Relaxed structures from a DFT study of interstitial Si in Si (Fd-3m)

They can include metastable forms and reference structures, such as a clean host or a free molecule. Learned potentials proposed many of the starting structures, and made any amorphous part.

A periodic cell (Si257, charge +2), relaxed in r2SCAN:
257
Lattice="-10.8885 10.8885 10.8885 10.8885 -10.8885 10.8885 10.8885 10.8885 -10.8885" pbc="T T T"
Si 9.526 9.525 -9.525
Si 10.888 8.167 -8.165
Si 8.166 10.887 -8.165
Si 9.527 6.807 -6.803
Si 6.805 9.527 -6.805
Si 9.528 12.247 -6.807
Si 6.808 14.96 -6.81
Si 10.893 5.449 -5.446
Si 5.443 5.453 -5.444
Si 8.166 8.167 -5.444
Si 5.443 10.886 -5.444
Si 8.169 13.606 -5.442
Si 5.462 16.313 -5.426
Si 4.088 4.095 -4.079
Si 9.539 4.095 -4.076
Si 14.973 4.083 -4.085
Si 6.806 6.81 -4.081
Si 12.252 6.808 -4.084
Si 4.082 9.527 -4.082
Si 9.526 9.529 -4.085
Si 6.802 12.248 -4.086
Si 4.077 14.96 -4.079
Si 5.435 2.743 -2.7
Si 10.892 2.721 -2.722
Si 2.719 5.449 -2.719
Si 8.165 5.448 -2.722
Si 13.607 5.441 -2.726
Si 5.443 8.167 -2.721
Si 10.885 8.164 -2.726
Si 2.722 10.887 -2.721
Si 8.16 10.886 -2.727
Si 5.446 13.606 -2.719
Si 2.73 16.312 -2.7
Si 14.973 1.359 -1.361
Si 20.414 1.358 -1.359
Si 1.363 4.084 -1.359
Si 12.252 4.082 -1.361
Si 17.699 4.071 -1.373
Si 4.084 6.807 -1.36
Si 9.525 6.808 -1.362
Si 1.362 9.526 -1.361
Si 6.802 9.529 -1.361
Si 4.081 12.247 -1.36
Si 9.515 12.256 -1.373
Si 6.802 14.97 -1.36
Si 4.088 1.364 -1.349
Si 9.539 1.367 -1.348
Si 6.811 4.095 -1.348
Si 1.355 14.959 -1.348
Si 4.077 17.69 -1.349
Si 1.357 20.41 -1.349
Si -0.004 0.002 0.005
Si 5.444 0 0.009
Si 10.893 -0.002 0.006
Si 16.331 -0.001 0.001
Si 2.719 2.725 0.005
Si 8.165 2.722 0.004
Si 13.607 2.717 -0.002
Si 19.053 2.718 0.001
Si 0.003 5.445 0.001
Si 5.441 5.45 0.006
Si 10.879 5.436 -0.008
Si 16.324 5.423 -0.021
Si 13.591 8.148 -0.02
Si 2.723 8.167 0
Si 8.161 8.164 -0.002
Si 0.004 10.891 -0.002
Si 5.442 10.888 0
Si 10.866 10.881 -0.021
Si 2.724 13.605 0.006
Si 8.162 13.61 0.001
Si 0 16.333 0.004
Si 4.083 -1.361 1.367
Si 9.528 -1.359 1.364
Si 14.971 -1.361 1.362
Si 1.363 1.358 1.363
Si 6.806 1.363 1.366
Si 12.252 1.359 1.365
Si 17.694 1.356 1.36
Si -1.35 4.071 1.355
Si 4.084 4.084 1.364
Si 9.525 4.082 1.365
Si 14.976 4.071 1.358
Si 1.365 6.804 1.36
Si 6.803 6.808 1.365
Si 12.239 6.796 1.352
Si -1.35 9.522 1.358
Si 4.082 9.527 1.361
Si 9.515 9.533 1.358
Si 1.362 12.246 1.365
Si 6.8 12.251 1.36
Si -1.36 14.973 1.365
Si 4.081 14.971 1.364
Si 1.359 17.692 1.366
Si 5.443 -2.722 2.725
Si 10.888 -2.721 2.723
Si 16.332 -2.72 2.723
Si 2.722 0 2.725
Si 8.166 -0.001 2.724
Si 13.61 -0.003 2.723
Si 0.005 2.717 2.725
Si 5.443 2.723 2.724
Si 10.885 2.717 2.72
Si 16.332 2.713 2.723
Si -2.702 5.423 2.731
Si 2.723 5.444 2.724
Si 8.161 5.442 2.72
Si 13.591 5.424 2.704
Si 10.868 8.148 2.704
Si 0.008 8.166 2.723
Si 5.441 8.167 2.723
Si -2.703 10.906 2.704
Si 2.724 10.888 2.723
Si 8.157 10.889 2.723
Si 0.004 13.613 2.72
Si 5.443 13.611 2.724
Si -2.72 16.337 2.72
Si 2.722 16.332 2.724
Si 4.082 -4.083 4.084
Si 9.526 -4.081 4.082
Si 14.971 -4.078 4.084
Si 1.36 -1.361 4.083
Si 6.805 -1.361 4.083
Si 12.248 -1.361 4.084
Si 4.082 1.362 4.083
Si 9.526 1.359 4.085
Si 14.971 1.355 4.084
Si 1.363 4.082 4.082
Si 6.802 4.083 4.085
Si 12.245 4.071 4.089
Si -1.35 6.802 4.078
Si 4.083 6.805 4.084
Si 9.515 6.802 4.089
Si 14.971 6.752 4.083
Si -4.03 9.527 4.083
Si 1.366 9.528 4.084
Si 6.799 9.528 4.084
Si 12.195 9.528 4.084
Si -1.35 12.253 4.089
Si 4.083 12.25 4.084
Si 9.515 12.253 4.078
Si -4.08 14.983 4.089
Si 1.363 14.972 4.085
Si 5.443 -5.444 5.444
Si 10.885 -5.439 5.447
Si 2.722 -2.722 5.442
Si 8.166 -2.721 5.443
Si 13.61 -2.72 5.444
Si -0.001 -0.001 5.443
Si 5.443 0 5.442
Si 10.887 -0.001 5.444
Si 2.722 2.723 5.443
Si 8.16 2.717 5.442
Si 13.61 2.713 5.445
Si 0.004 5.441 5.447
Si 5.443 5.444 5.444
Si 10.867 5.423 5.437
Si 2.724 8.167 5.444
Si 8.157 8.166 5.445
Si 0.008 10.889 5.445
Si 5.441 10.888 5.445
Si -2.702 13.632 5.437
Si 2.723 13.611 5.444
Si 8.161 13.614 5.447
Si -2.702 8.148 5.463
Si 13.552 8.109 5.503
Si -5.387 10.946 5.502
Si 10.867 10.907 5.463
Si 9.525 -6.804 6.803
Si 6.806 -4.084 6.801
Si 12.252 -4.082 6.803
Si 4.082 -1.361 6.8
Si 9.527 -1.363 6.804
Si 1.359 1.363 6.8
Si 6.801 1.358 6.804
Si 12.248 1.356 6.807
Si -1.36 4.082 6.803
Si 4.081 4.084 6.804
Si 9.515 4.071 6.812
Si -4.074 6.796 6.815
Si 1.362 6.809 6.803
Si 6.8 6.804 6.807
Si -1.35 9.533 6.809
Si 4.083 9.528 6.806
Si 9.515 9.522 6.81
Si 6.803 12.247 6.803
Si 1.365 12.251 6.807
Si 12.184 6.74 6.871
Si -6.806 9.528 6.859
Si -4.019 12.315 6.871
Si 10.879 -8.158 8.176
Si 8.165 -5.443 8.163
Si 5.444 -2.722 8.158
Si 10.893 -2.72 8.162
Si 2.721 0 8.157
Si 8.168 0.002 8.162
Si 0 2.721 8.163
Si 5.446 2.725 8.162
Si 10.889 2.718 8.166
Si -2.714 5.436 8.175
Si 2.724 5.45 8.161
Si 8.162 5.445 8.166
Si -5.427 8.148 8.187
Si 0.004 8.164 8.17
Si 5.443 8.167 8.167
Si 10.867 8.174 8.188
Si -8.185 10.906 8.187
Si -2.702 10.881 8.188
Si 2.723 10.888 8.167
Si 8.161 10.891 8.17
Si 5.441 13.605 8.162
Si 4.088 -4.087 9.516
Si 9.539 -4.09 9.516
Si 1.356 -1.355 9.516
Si 6.808 -1.367 9.516
Si 4.077 1.365 9.516
Si 9.528 1.358 9.527
Si 1.354 4.095 9.516
Si 6.802 4.084 9.527
Si -1.36 6.808 9.529
Si 4.081 6.808 9.527
Si 9.515 6.799 9.54
Si -4.08 9.533 9.54
Si 1.363 9.529 9.529
Si 6.803 9.526 9.529
Si 8.187 -2.714 10.868
Si 5.462 0.019 10.868
Si 2.73 2.743 10.868
Si 8.175 2.731 10.88
Si -5.442 5.441 10.894
Si 0 5.448 10.89
Si 5.446 5.449 10.886
Si -8.167 8.166 10.898
Si -2.72 8.164 10.894
Si 2.723 8.168 10.889
Si 8.161 8.168 10.894
Si 6.87 -4.149 12.185
Si 4.082 -1.361 12.196
Si 1.295 1.427 12.185
Si 6.814 1.37 12.241
Si -1.374 4.095 12.244
Si 4.077 4.095 12.246
Si 1.359 6.81 12.249
Si -4.087 6.809 12.251
Si 6.802 6.807 12.253
Si 5.502 -2.78 13.553
Si 2.663 0.058 13.553
Si -0.022 2.743 13.619
Si 5.462 2.742 13.593
Si -2.728 5.45 13.613
Si 2.721 5.453 13.611
Si 4.081 -1.361 14.971
Si 4.083 1.415 14.972
Si -4.086 4.084 14.97
Si 1.357 4.095 14.967
Si 2.703 2.742 16.351
Si 1.351 1.37 17.704

A periodic cell (Si257), relaxed in r2SCAN:
257
Lattice="-10.8885 10.8885 10.8885 10.8885 -10.8885 10.8885 10.8885 10.8885 -10.8885" pbc="T T T"
Si 9.527 9.527 -9.528
Si 10.889 8.168 -8.167
Si 9.53 6.808 -6.806
Si 9.525 12.249 -6.809
Si 8.16 8.165 -5.452
Si 8.163 13.61 -5.45
Si 5.446 5.444 -5.442
Si 10.894 5.45 -5.445
Si 10.884 10.889 -5.449
Si 5.447 16.325 -5.441
Si 4.091 4.089 -4.069
Si 9.54 4.093 -4.078
Si 6.805 6.806 -4.082
Si 12.252 6.808 -4.086
Si 9.516 9.528 -4.096
Si 6.775 12.253 -4.112
Si 8.118 10.885 -2.769
Si 5.457 2.731 -2.703
Si 10.894 2.722 -2.719
Si 16.334 2.722 -2.722
Si 2.724 5.447 -2.715
Si 8.168 5.448 -2.719
Si 13.61 5.433 -2.735
Si 5.436 8.165 -2.727
Si 10.879 8.169 -2.736
Si 5.437 13.61 -2.725
Si 2.722 16.321 -2.708
Si 4.089 1.366 -1.353
Si 14.973 1.36 -1.361
Si 20.415 1.36 -1.361
Si 1.361 4.085 -1.357
Si 12.254 4.082 -1.363
Si 4.082 6.808 -1.357
Si 9.527 6.81 -1.36
Si 14.965 6.792 -1.379
Si 1.36 9.527 -1.361
Si 6.792 9.528 -1.372
Si 12.217 9.549 -1.378
Si 4.078 12.249 -1.362
Si 9.447 12.273 -1.441
Si 1.36 14.964 -1.353
Si 6.792 14.982 -1.366
Si 9.556 1.364 -1.331
Si 6.81 4.093 -1.348
Si 10.797 10.938 -0.091
Si 0 0 0
Si 5.447 0 0.005
Si 10.906 -0.001 0.019
Si 2.723 2.724 0.003
Si 8.169 2.722 0.007
Si 13.614 2.722 0
Si -0.001 5.446 0.002
Si 5.443 5.45 0.007
Si 10.885 5.436 -0.003
Si 2.721 8.168 0.001
Si 8.152 8.169 -0.009
Si 13.568 8.161 -0.026
Si -0.001 10.888 0
Si 5.439 10.889 -0.003
Si 2.72 13.606 0.005
Si 8.147 13.619 -0.013
Si 0.001 16.334 0
Si 9.509 9.549 1.329
Si 4.083 -1.361 1.362
Si 9.532 -1.361 1.367
Si 14.972 -1.362 1.36
Si 1.364 1.358 1.361
Si 6.806 1.361 1.366
Si 12.258 1.364 1.37
Si 17.694 1.36 1.359
Si -1.354 4.075 1.361
Si 4.083 4.084 1.364
Si 9.525 4.082 1.366
Si 14.976 4.084 1.356
Si 1.361 6.806 1.362
Si 6.802 6.808 1.365
Si 12.248 6.787 1.36
Si -1.36 9.527 1.361
Si 4.082 9.527 1.361
Si 1.36 12.246 1.365
Si 6.797 12.254 1.355
Si -1.358 14.973 1.362
Si 4.08 14.972 1.361
Si 1.361 17.695 1.362
Si 5.443 -2.72 2.723
Si 10.889 -2.725 2.725
Si 2.722 -0.003 2.722
Si 8.167 -0.001 2.725
Si 13.61 -0.002 2.722
Si 19.053 -0.001 2.72
Si 0.005 2.717 2.721
Si 5.438 2.717 2.724
Si 10.888 2.722 2.726
Si 16.332 2.722 2.719
Si -2.709 5.433 2.723
Si 2.721 5.445 2.722
Si 8.152 5.433 2.722
Si 13.61 5.43 2.722
Si 0.001 8.168 2.721
Si 5.442 8.168 2.723
Si 10.861 8.161 2.681
Si -2.711 10.888 2.732
Si 2.722 10.885 2.722
Si 8.154 10.888 2.713
Si 0.003 13.612 2.723
Si 5.441 13.612 2.721
Si -2.716 16.335 2.724
Si 2.722 16.334 2.722
Si 4.082 -4.082 4.083
Si 14.972 -4.084 4.084
Si 1.36 -1.361 4.083
Si 6.805 -1.362 4.084
Si 12.248 -1.362 4.084
Si 17.688 -1.361 4.078
Si 4.079 1.358 4.084
Si 9.527 1.36 4.086
Si 14.962 1.364 4.075
Si 1.36 4.084 4.081
Si 6.797 4.075 4.084
Si 12.244 4.084 4.089
Si -1.359 6.808 4.08
Si 4.082 6.806 4.083
Si 9.508 6.792 4.077
Si 14.972 6.787 4.085
Si -4.066 9.549 4.116
Si 1.361 9.527 4.084
Si 6.803 9.527 4.083
Si 4.083 12.246 4.08
Si -1.354 12.255 4.09
Si 9.511 12.255 4.074
Si -4.07 14.977 4.092
Si 1.363 14.972 4.084
Si 6.801 14.973 4.083
Si 12.167 9.44 4.165
Si 5.442 -5.443 5.445
Si 10.887 -5.445 5.445
Si 2.723 -2.721 5.443
Si 8.166 -2.724 5.443
Si 13.608 -2.725 5.443
Si 5.444 0 5.445
Si 10.886 -0.001 5.447
Si 16.314 -0.001 5.426
Si 2.72 2.724 5.441
Si 8.166 2.722 5.446
Si 13.606 2.722 5.445
Si 0 5.45 5.438
Si 5.444 5.446 5.443
Si 10.887 5.451 5.445
Si 2.722 8.168 5.444
Si 8.165 8.163 5.44
Si 0.004 10.889 5.448
Si 5.444 10.888 5.444
Si 2.723 13.606 5.439
Si -2.709 8.169 5.454
Si -5.353 10.939 5.536
Si -2.704 13.619 5.458
Si 9.526 -6.805 6.806
Si 6.805 -4.082 6.805
Si 12.25 -4.086 6.806
Si 4.082 -1.361 6.804
Si 9.525 -1.364 6.808
Si 14.966 -1.361 6.801
Si 1.354 1.366 6.798
Si 6.805 1.359 6.806
Si 12.247 1.36 6.806
Si -1.367 4.093 6.793
Si 4.082 4.085 6.802
Si 9.529 4.085 6.803
Si 14.966 4.082 6.807
Si -4.084 6.81 6.805
Si 1.362 6.808 6.802
Si 6.805 6.807 6.806
Si 12.255 6.793 6.824
Si -6.774 9.549 6.823
Si -1.349 9.528 6.817
Si 4.084 9.527 6.806
Si 9.533 9.521 6.8
Si 1.365 12.249 6.807
Si 6.805 12.248 6.806
Si 4.083 14.964 6.797
Si -4.003 12.273 6.886
Si -0.014 2.731 8.148
Si 10.887 -8.163 8.171
Si 8.165 -5.444 8.168
Si 5.439 -2.725 8.165
Si 10.889 -2.724 8.166
Si 2.712 -0.001 8.155
Si 8.162 -0.003 8.171
Si 13.607 -0.001 8.165
Si 5.445 2.726 8.162
Si 10.886 2.722 8.166
Si -2.725 5.448 8.164
Si 2.72 5.447 8.159
Si 8.167 5.445 8.165
Si -5.436 8.169 8.18
Si 0.007 8.165 8.172
Si 5.443 8.164 8.167
Si 10.893 8.163 8.168
Si -8.157 10.888 8.178
Si -2.675 10.885 8.214
Si 2.724 10.888 8.168
Si 8.17 10.885 8.162
Si 6.803 -6.803 9.53
Si 9.527 -4.082 9.527
Si 6.799 -1.368 9.533
Si 4.073 1.366 9.512
Si 9.527 1.359 9.527
Si 1.352 4.089 9.514
Si 6.805 4.083 9.527
Si -6.809 6.808 9.53
Si -1.362 6.806 9.527
Si 4.081 6.803 9.527
Si 9.526 6.807 9.528
Si -9.528 9.527 9.529
Si -4.072 9.528 9.54
Si 1.366 9.527 9.532
Si 6.807 9.524 9.526
Si 8.166 -8.166 10.887
Si 5.445 -5.437 10.888
Si 8.167 -2.725 10.893
Si 5.453 0.036 10.879
Si 2.729 2.741 10.867
Si 8.171 2.726 10.888
Si -5.451 5.45 10.889
Si -0.002 5.444 10.887
Si 5.444 5.443 10.888
Si -8.168 8.168 10.89
Si -2.717 8.165 10.897
Si 2.724 8.164 10.89
Si 8.165 8.164 10.89
Si 5.446 10.887 10.887
Si 1.249 1.447 12.139
Si 4.164 -1.448 12.168
Si -1.375 4.089 12.241
Si 1.36 6.804 12.249
Si 6.823 -4.096 12.256
Si 6.82 1.366 12.259
Si 4.081 4.084 12.251
Si -4.087 6.808 12.251
Si 6.805 6.803 12.251
Si 1.877 -0.7 12.766
Si -0.022 2.741 13.618
Si 5.465 2.74 13.604
Si -2.73 5.447 13.609
Si 2.722 5.445 13.611
Si 5.442 8.164 13.608
Si 5.47 -2.727 13.652
Si 3.566 -0.7 14.456
Si 6.807 -6.807 14.967
Si 1.362 4.084 14.97
Si -1.362 6.803 14.97
Si 4.194 1.446 15.083
Si -0.01 0.036 16.342
Si -2.728 2.726 16.334
Si 2.763 -2.727 16.359
Si 2.714 2.74 16.355
Si 1.37 1.366 17.71

A periodic cell (Si257, charge -1, net moment 1 μB), relaxed in r2SCAN:
257
Lattice="-10.8885 10.8885 10.8885 10.8885 -10.8885 10.8885 10.8885 10.8885 -10.8885" pbc="T T T"
Si 8.164 10.886 -8.166
Si 14.967 6.806 -6.806
Si 12.246 9.525 -6.806
Si 9.528 12.246 -6.806
Si 5.434 5.437 -5.436
Si 16.328 5.444 -5.445
Si 8.162 8.165 -5.445
Si 13.608 8.165 -5.445
Si 10.886 10.886 -5.445
Si 8.166 13.607 -5.445
Si 4.074 4.101 -4.053
Si 6.802 6.802 -4.086
Si 12.249 6.801 -4.086
Si 9.522 9.527 -4.086
Si 6.796 12.249 -4.089
Si 5.448 2.726 -2.718
Si 10.887 2.721 -2.722
Si 8.165 5.443 -2.722
Si 13.613 5.432 -2.732
Si 2.724 5.461 -2.702
Si 5.442 8.165 -2.722
Si 10.885 8.163 -2.73
Si 2.721 10.888 -2.723
Si 8.153 10.891 -2.732
Si 5.436 13.612 -2.727
Si 2.719 16.315 -2.702
Si 4.086 1.365 -1.361
Si 14.97 1.36 -1.36
Si 20.414 1.359 -1.359
Si 1.363 4.085 -1.359
Si 6.805 4.083 -1.357
Si 12.249 4.081 -1.363
Si 17.697 4.073 -1.37
Si 9.527 6.806 -1.363
Si 14.979 6.787 -1.38
Si 1.362 9.528 -1.36
Si 6.802 9.528 -1.363
Si 12.248 9.526 -1.378
Si 4.081 12.249 -1.36
Si 9.508 12.257 -1.38
Si 6.794 14.976 -1.37
Si 4.08 17.692 -1.359
Si 9.54 1.361 -1.347
Si 4.082 6.818 -1.347
Si 1.361 14.959 -1.347
Si 5.444 0.004 0
Si 10.898 0.002 0.01
Si 16.322 -0.002 0.01
Si 2.725 2.723 0
Si 8.171 2.727 0.004
Si 13.612 2.722 0
Si 19.057 2.717 0.001
Si 0.004 5.442 0.001
Si 5.449 5.449 0.004
Si 10.892 5.446 -0.002
Si 13.602 8.141 -0.04
Si 2.724 8.176 0.01
Si 8.168 8.17 -0.002
Si 0 10.887 0
Si 5.443 10.89 0
Si 10.862 10.881 -0.04
Si 2.719 13.601 0.01
Si -0.006 16.328 0.004
Si 5.439 16.335 0.001
Si 2.718 19.054 0
Si -0.002 21.773 0
Si 4.075 -1.354 1.359
Si 9.528 -1.359 1.362
Si 14.965 -1.363 1.367
Si 1.368 1.354 1.359
Si 6.807 1.364 1.362
Si 12.255 1.363 1.367
Si 17.692 1.359 1.362
Si -1.336 4.058 1.361
Si 4.085 4.086 1.362
Si 9.532 4.089 1.364
Si 14.976 4.082 1.357
Si 1.362 6.807 1.362
Si 6.81 6.81 1.364
Si 12.262 6.801 1.356
Si 4.084 9.534 1.367
Si 9.523 9.54 1.356
Si 1.358 12.243 1.367
Si 6.804 12.254 1.357
Si 4.08 14.97 1.362
Si 1.358 17.691 1.362
Si 5.428 -2.706 2.723
Si 10.887 -2.722 2.722
Si 2.721 0 2.723
Si 8.168 0.003 2.723
Si 13.61 0 2.728
Si 0.015 2.706 2.723
Si 5.449 2.727 2.723
Si 10.893 2.727 2.724
Si 16.333 2.721 2.722
Si -2.681 5.403 2.726
Si 2.724 5.446 2.723
Si 13.621 5.443 2.723
Si 8.18 5.458 2.729
Si 0 8.165 2.722
Si 5.449 8.171 2.724
Si 10.898 8.177 2.694
Si -2.722 10.877 2.723
Si 2.721 10.888 2.728
Si 8.165 10.9 2.723
Si -0.006 13.606 2.724
Si 5.443 13.612 2.722
Si 2.719 16.331 2.723
Si -0.006 19.049 2.723
Si 9.522 -4.077 4.084
Si 6.804 -1.357 4.083
Si 12.25 -1.363 4.083
Si 17.689 -1.364 4.082
Si 4.085 1.364 4.083
Si 9.531 1.364 4.082
Si 14.97 1.363 4.083
Si -4.079 4.077 4.084
Si 1.364 4.082 4.083
Si 6.812 4.091 4.084
Si 12.252 4.09 4.084
Si -1.356 6.801 4.084
Si 4.085 6.809 4.082
Si 9.547 6.825 4.089
Si 1.359 9.529 4.083
Si 6.812 9.53 4.084
Si 12.207 9.485 4.142
Si -1.369 12.247 4.084
Si 4.084 12.248 4.083
Si 1.358 14.968 4.082
Si -1.369 17.686 4.084
Si 10.889 -5.44 5.44
Si 8.166 -2.718 5.443
Si 13.611 -2.725 5.444
Si 5.445 0.002 5.444
Si 10.893 0.001 5.441
Si 16.327 -0.001 5.441
Si 2.724 2.724 5.444
Si 8.17 2.724 5.444
Si 13.609 2.725 5.444
Si 0.003 5.444 5.443
Si 5.445 5.448 5.444
Si 16.331 5.44 5.44
Si -2.719 8.167 5.44
Si 2.722 8.171 5.441
Si -0.004 10.889 5.444
Si 5.447 10.888 5.444
Si 2.721 13.606 5.441
Si 8.162 13.61 5.439
Si -0.002 16.329 5.444
Si 10.897 5.451 5.453
Si 13.628 8.146 5.457
Si 8.173 8.176 5.452
Si -5.425 10.871 5.457
Si 10.868 10.906 5.457
Si -2.73 13.601 5.453
Si 6.808 -4.086 6.801
Si 12.252 -4.085 6.806
Si 4.084 -1.363 6.801
Si 9.535 -1.361 6.799
Si 14.97 -1.362 6.804
Si 1.358 1.363 6.801
Si 6.809 1.361 6.803
Si 12.25 1.362 6.804
Si -1.365 4.086 6.801
Si 4.083 4.088 6.803
Si 9.53 4.087 6.803
Si 14.968 4.085 6.806
Si -4.087 6.809 6.8
Si 1.361 6.814 6.799
Si 6.808 6.808 6.803
Si 12.257 6.788 6.836
Si -6.806 9.528 6.817
Si -1.363 9.531 6.806
Si 4.084 9.529 6.804
Si 9.509 9.536 6.835
Si -4.066 12.241 6.836
Si 1.359 12.248 6.804
Si 6.806 12.246 6.806
Si -1.365 14.969 6.803
Si 4.082 14.963 6.799
Si 10.889 -8.168 8.17
Si 8.171 -5.449 8.161
Si 5.448 -2.726 8.159
Si 10.895 -2.723 8.162
Si 2.721 0 8.157
Si 8.178 -0.003 8.156
Si -0.005 2.726 8.159
Si 5.446 2.725 8.159
Si 10.889 2.723 8.166
Si -2.728 5.449 8.161
Si 8.167 5.445 8.167
Si 2.719 5.457 8.156
Si -5.446 8.168 8.17
Si -0.002 8.174 8.162
Si 5.445 8.168 8.166
Si 10.884 8.162 8.171
Si -8.167 10.888 8.177
Si -2.706 10.891 8.187
Si 2.722 10.888 8.166
Si 8.149 10.886 8.187
Si 5.445 13.603 8.162
Si 9.537 -4.087 9.518
Si 6.823 -1.369 9.509
Si 4.083 1.362 9.511
Si 9.529 1.361 9.525
Si 1.353 4.102 9.509
Si 6.804 4.083 9.526
Si -1.366 6.815 9.518
Si 4.082 6.807 9.525
Si 9.527 6.805 9.531
Si -4.082 9.53 9.529
Si 1.361 9.529 9.528
Si 6.792 9.528 9.541
Si 12.245 9.524 9.527
Si 5.469 0.007 10.848
Si 2.729 2.748 10.849
Si 5.456 -5.458 10.879
Si 8.179 -2.734 10.879
Si -2.736 2.734 10.879
Si 8.164 2.718 10.886
Si 5.439 5.442 10.886
Si -0.013 5.458 10.879
Si -2.725 8.171 10.89
Si 2.72 8.166 10.888
Si 8.161 8.161 10.892
Si 4.198 -1.477 12.126
Si 1.245 1.477 12.127
Si 6.875 -4.154 12.234
Si 9.528 -1.366 12.245
Si 6.809 1.348 12.244
Si 4.07 4.087 12.244
Si -1.432 4.154 12.234
Si -4.109 6.831 12.249
Si 1.356 6.806 12.245
Si 9.521 4.078 12.253
Si 6.8 6.8 12.253
Si 9.524 9.525 12.25
Si 5.519 -2.798 13.564
Si 5.433 2.711 13.582
Si -0.076 2.798 13.564
Si 2.71 5.445 13.612
Si 8.151 5.43 13.617
Si -2.765 5.486 13.614
Si 5.439 8.161 13.613
Si 3.579 -0.857 14.237
Si 1.865 0.857 14.237
Si 4.103 -4.081 14.954
Si 6.803 -1.381 14.954
Si -1.36 1.381 14.954
Si 4.124 1.403 15.031
Si -4.09 4.088 14.972
Si 1.34 4.081 14.954
Si 6.785 4.063 14.977
Si 4.08 6.798 14.973
Si 2.704 2.742 16.345
Si 1.361 1.361 17.705
Si -1.358 4.08 17.688
